Relaxed surfaces of Ge2VO6 (C2/c)

Miller indices refer to the conventional cell with roughly a = 10.1 Å, b = 8.9 Å, c = 5.6 Å, beta = 110.5°. A slab's termination, or an adsorbate's site, needn't be the most stable one. Unless it was free, the lattice is the bulk crystal's, which may come from another functional.

A (110) slab with OH added as an adsorbate (Ge8HO25V4, net moment 3 μB), relaxed in r2SCAN+U with the first 11 atoms held:
38
Lattice="5.516 0 0 1.7452 6.4136 0 0 0 26.8882" pbc="T T F"
O 5.817 3.634 5.921
O 4.757 0.295 6.249
V 4.981 2.082 6.589
Ge 6.104 5.084 6.923
O 3.43 2.808 7.012
O 4.609 5.298 7.821
O 5.83 2.241 8.147
O 1.842 4.861 8.124
Ge 3.392 4.106 8.225
O 1.746 0.67 9.701
Ge 5.773 1.55 9.733
O 4.455 0.451 9.895
O 3.566 3.532 9.868
Ge 3.012 0.435 10.857
O 5.819 2.774 11.023
V 3.986 3.617 11.584
O 4.666 5.348 11.688
O 2.954 1.856 11.923
O 2.326 4.194 12.379
O 0.535 0.718 12.59
V 1.278 2.431 12.713
O 4.954 3.283 13.277
Ge 2.299 5.629 13.429
O 1.705 2.544 14.416
O 6.465 5.456 14.507
O 3.698 5.593 14.453
Ge 5.023 4.503 14.559
O 3.534 1.174 15.946
Ge 1.977 1.881 16.025
O 4.88 3.792 16.17
O 0.799 0.645 16.283
Ge 4.789 0.827 17.106
O 1.813 3.156 17.251
O 6.213 5.595 17.647
V 5.784 3.875 17.715
O 4.988 2.166 18.182
O 5.39 4.147 19.443
H 4.996 3.347 19.816

A (110) slab with OH added as an adsorbate (Ge8HO25V4, net moment 3 μB), relaxed in r2SCAN+U with the first 11 atoms held:
38
Lattice="5.516 0 0 1.7452 6.4136 0 0 0 26.8882" pbc="T T F"
O 5.817 3.634 5.921
O 4.757 0.295 6.249
V 4.981 2.082 6.589
Ge 6.104 5.084 6.923
O 3.43 2.808 7.012
O 4.609 5.298 7.821
O 5.83 2.241 8.147
O 1.842 4.861 8.124
Ge 3.392 4.106 8.225
O 1.746 0.67 9.701
Ge 5.773 1.55 9.733
O 4.453 0.453 9.892
O 3.567 3.521 9.865
Ge 3.012 0.437 10.856
O 5.818 2.77 11.025
V 3.995 3.62 11.577
O 4.696 5.339 11.676
O 2.939 1.852 11.93
O 2.353 4.19 12.395
O 0.499 0.719 12.595
V 1.275 2.421 12.728
O 4.967 3.292 13.286
Ge 2.324 5.632 13.436
O 1.696 2.519 14.43
O 3.758 5.646 14.412
O 6.524 5.418 14.55
Ge 5.048 4.514 14.56
O 3.577 1.191 15.928
Ge 2.004 1.864 16.038
O 4.866 3.809 16.172
O 0.847 0.614 16.331
Ge 4.812 0.811 17.106
O 1.813 3.147 17.251
V 5.777 3.865 17.709
O 6.21 5.591 17.651
O 4.983 2.163 18.175
O 5.342 4.162 19.426
H 4.942 3.362 19.792

A (110) slab with O added as an adsorbate (Ge8O25V4, net moment 2 μB), relaxed in r2SCAN+U with the first 11 atoms held:
37
Lattice="5.516 0 0 1.7452 6.4136 0 0 0 26.8882" pbc="T T F"
O 5.817 3.634 5.921
O 4.757 0.295 6.249
V 4.981 2.082 6.589
Ge 6.104 5.084 6.923
O 3.43 2.808 7.012
O 4.609 5.298 7.821
O 5.83 2.241 8.147
O 1.842 4.861 8.124
Ge 3.392 4.106 8.225
O 1.746 0.67 9.701
Ge 5.773 1.55 9.733
O 4.492 0.405 9.939
O 3.498 3.524 9.867
Ge 3.026 0.52 10.85
O 5.756 2.745 11.026
V 4.226 3.664 11.535
O 4.682 5.388 11.686
O 3.111 1.894 11.962
O 2.515 4.157 12.562
O 0.865 0.712 12.768
V 1.511 2.387 13.014
O 5.411 3.371 13.342
Ge 2.559 5.578 13.618
O 2.033 2.346 14.487
O 6.663 5.609 14.636
Ge 5.329 4.493 14.719
O 3.903 5.478 14.715
O 5.319 3.496 16.125
Ge 5.654 3.497 17.823
O 1.795 3.031 18.006
O 4.57 2.317 18.521
O 5.315 5.107 18.479
Ge 2.989 2.635 19.226
O 2.493 1.036 19.826
V 4.455 5.612 19.936
O 3.263 4.214 20.043
O 5.445 5.372 21.127

A (110) slab with O2H added as an adsorbate (Ge8HO26V4, net moment 3 μB), relaxed in r2SCAN+U with the first 11 atoms held:
39
Lattice="5.516 0 0 1.7452 6.4136 0 0 0 26.8882" pbc="T T F"
O 5.817 3.634 5.921
O 4.757 0.295 6.249
V 4.981 2.082 6.589
Ge 6.104 5.084 6.923
O 3.43 2.808 7.012
O 4.609 5.298 7.821
O 5.83 2.241 8.147
O 1.842 4.861 8.124
Ge 3.392 4.106 8.225
O 1.746 0.67 9.701
Ge 5.773 1.55 9.733
O 3.538 3.452 9.826
O 4.518 0.379 9.974
Ge 3.033 0.531 10.846
O 5.76 2.716 11.07
V 4.128 3.651 11.562
O 4.612 5.338 11.596
O 3.094 1.876 11.979
O 2.316 4.202 12.37
O 0.817 0.731 12.845
V 1.283 2.415 12.827
O 5.173 3.318 13.353
Ge 2.393 5.503 13.549
O 1.954 2.756 14.532
O 6.452 5.621 14.468
O 3.736 5.409 14.621
Ge 5.177 4.463 14.71
O 3.578 1.141 16.14
Ge 2.088 1.993 16.083
O 0.852 0.789 16.29
O 5.156 3.747 16.295
Ge 4.905 0.906 17.224
O 2.046 3.204 17.396
O 6.378 5.662 17.817
V 6.039 3.92 17.891
O 5.158 2.233 18.328
O 6.019 4.033 19.686
H 5.15 2.454 20.011
O 5.374 3.224 20.596

A (110) slab with O2H added as an adsorbate (Ge8HO26V4, net moment 3 μB), relaxed in r2SCAN+U with the first 11 atoms held:
39
Lattice="5.516 0 0 1.7452 6.4136 0 0 0 26.8882" pbc="T T F"
O 5.817 3.634 5.921
O 4.757 0.295 6.249
V 4.981 2.082 6.589
Ge 6.104 5.084 6.923
O 3.43 2.808 7.012
O 4.609 5.298 7.821
O 5.83 2.241 8.147
O 1.842 4.861 8.124
Ge 3.392 4.106 8.225
O 1.746 0.67 9.701
Ge 5.773 1.55 9.733
O 3.544 3.453 9.825
O 4.519 0.378 9.994
Ge 3.028 0.54 10.855
O 5.76 2.716 11.068
V 4.132 3.656 11.562
O 4.594 5.349 11.613
O 3.089 1.892 11.98
O 2.315 4.2 12.371
O 0.839 0.732 12.831
V 1.275 2.426 12.829
O 5.171 3.337 13.349
Ge 2.394 5.509 13.544
O 6.437 5.653 14.437
O 1.925 2.761 14.543
O 3.713 5.394 14.645
Ge 5.179 4.479 14.712
O 3.614 1.211 16.106
Ge 2.092 2.017 16.097
O 5.179 3.772 16.298
O 0.887 0.792 16.381
Ge 4.897 0.947 17.24
O 2.048 3.237 17.404
V 6.045 3.954 17.908
O 6.326 5.716 17.851
O 5.109 2.292 18.344
O 6.117 4.013 19.704
H 5.259 2.429 19.998
O 5.578 3.142 20.617

A (110) slab with O2H added as an adsorbate (Ge8HO26V4, net moment 3 μB), relaxed in r2SCAN+U with the first 11 atoms held:
39
Lattice="5.516 0 0 1.7452 6.4136 0 0 0 26.8882" pbc="T T F"
O 5.817 3.634 5.921
O 4.757 0.295 6.249
V 4.981 2.082 6.589
Ge 6.104 5.084 6.923
O 3.43 2.808 7.012
O 4.609 5.298 7.821
O 5.83 2.241 8.147
O 1.842 4.861 8.124
Ge 3.392 4.106 8.225
O 1.746 0.67 9.701
Ge 5.773 1.55 9.733
O 4.452 0.452 9.891
O 3.566 3.524 9.866
Ge 3.012 0.437 10.857
O 5.816 2.77 11.024
V 3.997 3.62 11.576
O 4.695 5.341 11.681
O 2.944 1.852 11.93
O 2.355 4.189 12.398
O 0.51 0.715 12.589
V 1.279 2.421 12.729
O 4.971 3.292 13.287
Ge 2.335 5.631 13.436
O 1.681 2.516 14.428
O 3.76 5.631 14.426
Ge 5.063 4.514 14.555
O 6.528 5.436 14.55
O 3.574 1.242 15.913
Ge 1.981 1.879 16.051
O 4.904 3.844 16.187
O 0.848 0.599 16.332
Ge 4.786 0.734 17.066
O 1.781 3.143 17.263
V 5.68 3.765 17.771
O 6.161 5.619 17.758
O 4.975 2.137 18.128
O 5.049 4.192 19.461
H 6.734 4.993 19.671
O 6.422 4.074 19.799

A (110) slab with CO added as an adsorbate (CGe16O49V8, net moment 8 μB), relaxed in r2SCAN+U with the first 22 atoms held:
74
Lattice="-3.7708 6.4136 0 -7.2612 -6.4136 0 0 0 26.8882" pbc="T T F"
O -6.965 -2.786 5.92
O -5.219 3.628 5.922
O -6.274 0.289 6.253
O -0.756 0.289 6.253
V -7.798 -4.337 6.591
V -6.054 2.077 6.591
Ge -6.678 -1.335 6.924
Ge -4.933 5.079 6.925
O -7.605 2.801 7.016
O -2.088 2.802 7.014
O -8.181 -1.114 7.806
O -2.665 -1.114 7.808
O -6.95 -4.174 8.148
O -5.431 -1.567 8.131
O -5.203 2.238 8.147
O -3.687 4.845 8.134
Ge -9.39 -2.312 8.225
Ge -3.874 -2.312 8.226
Ge -7.004 -4.863 9.734
O -9.286 0.67 9.702
O -3.77 0.67 9.702
Ge -5.259 1.55 9.734
O -9.202 -2.872 9.877
O -3.701 -2.894 9.867
O -6.585 0.455 9.877
O -1.065 0.453 9.882
Ge -8.018 0.435 10.852
Ge -2.502 0.434 10.85
O -6.95 -3.645 11.03
O -5.201 2.782 11.016
V -8.765 -2.801 11.583
V -3.257 -2.803 11.574
O -8.08 -1.068 11.689
O -2.565 -1.077 11.672
O -8.083 1.846 11.93
O -2.567 1.845 11.929
O -4.885 -2.25 12.441
O -6.763 -5.715 12.53
O -5.04 0.71 12.486
O -3.133 4.16 12.454
V -5.979 -4.01 12.746
V -4.233 2.405 12.73
O -7.778 -3.094 13.295
O -6.044 3.32 13.277
Ge -10.42 -0.766 13.427
Ge -4.927 -0.748 13.392
O -5.588 -4.094 14.449
O -8.997 -0.705 14.428
O -3.481 -0.648 14.362
O -3.852 2.302 14.434
Ge -2.211 -1.819 14.499
O -6.214 -0.952 14.537
Ge -7.696 -1.85 14.559
O -4.469 5.433 14.55
Ge -5.305 -4.645 16.104
O -7.469 1.144 16.127
O -1.952 1.126 16.134
Ge -3.55 1.767 16.091
O -6.221 3.933 16.106
O -7.849 -2.513 16.17
O -10.233 0.565 16.617
O -4.711 0.577 16.622
O -3.697 3.183 17.133
O -5.423 -3.268 17.196
Ge -0.76 0.828 17.382
Ge -6.274 0.859 17.373
V -5.255 3.905 17.589
V -6.958 -2.525 17.731
O -6.74 -0.708 18.072
O -1.221 -0.75 18.078
O -7.801 -4.1 18.338
O -6.035 2.371 18.305
C -6.033 -2.667 19.877
O -5.542 -2.785 20.88

A (110) slab with CO added as an adsorbate (CGe16O49V8, net moment 8 μB), relaxed in r2SCAN+U with the first 22 atoms held:
74
Lattice="-3.7708 6.4136 0 -7.2612 -6.4136 0 0 0 26.8882" pbc="T T F"
O -6.965 -2.786 5.92
O -5.219 3.628 5.922
O -6.274 0.289 6.253
O -0.756 0.289 6.253
V -7.798 -4.337 6.591
V -6.054 2.077 6.591
Ge -6.678 -1.335 6.924
Ge -4.933 5.079 6.925
O -7.605 2.801 7.016
O -2.088 2.802 7.014
O -8.181 -1.114 7.806
O -2.665 -1.114 7.808
O -6.95 -4.174 8.148
O -5.431 -1.567 8.131
O -5.203 2.238 8.147
O -3.687 4.845 8.134
Ge -9.39 -2.312 8.225
Ge -3.874 -2.312 8.226
Ge -7.004 -4.863 9.734
O -9.286 0.67 9.702
O -3.77 0.67 9.702
Ge -5.259 1.55 9.734
O -9.208 -2.875 9.876
O -3.701 -2.886 9.87
O -6.587 0.457 9.876
O -1.066 0.453 9.88
Ge -8.018 0.435 10.853
Ge -2.502 0.434 10.851
O -6.953 -3.644 11.028
O -5.205 2.784 11.015
V -8.766 -2.803 11.584
V -3.259 -2.805 11.575
O -8.089 -1.068 11.689
O -2.573 -1.073 11.679
O -8.085 1.848 11.931
O -2.567 1.847 11.928
O -4.891 -2.252 12.442
O -3.139 4.158 12.45
O -6.766 -5.714 12.527
O -5.043 0.711 12.484
V -5.981 -4.009 12.744
V -4.237 2.408 12.729
O -7.781 -3.096 13.294
O -6.044 3.32 13.277
Ge -10.425 -0.767 13.422
Ge -4.934 -0.748 13.389
O -5.592 -4.087 14.449
O -9.007 -0.711 14.43
O -3.492 -0.652 14.365
O -3.854 2.301 14.432
Ge -2.215 -1.816 14.496
O -6.225 -0.949 14.53
O -4.476 5.44 14.544
Ge -7.704 -1.851 14.555
Ge -5.313 -4.634 16.105
O -1.964 1.118 16.135
O -7.476 1.158 16.125
Ge -3.559 1.763 16.089
O -6.225 3.933 16.103
O -7.854 -2.52 16.162
O -10.24 0.573 16.615
O -4.724 0.575 16.619
O -3.706 3.177 17.134
O -5.432 -3.262 17.205
Ge -0.768 0.827 17.381
Ge -6.285 0.861 17.371
V -5.263 3.902 17.588
V -6.973 -2.526 17.73
O -1.222 -0.754 18.076
O -6.763 -0.704 18.065
O -7.815 -4.1 18.336
O -6.042 2.369 18.308
C -6.119 -2.619 19.897
O -5.704 -2.68 20.939
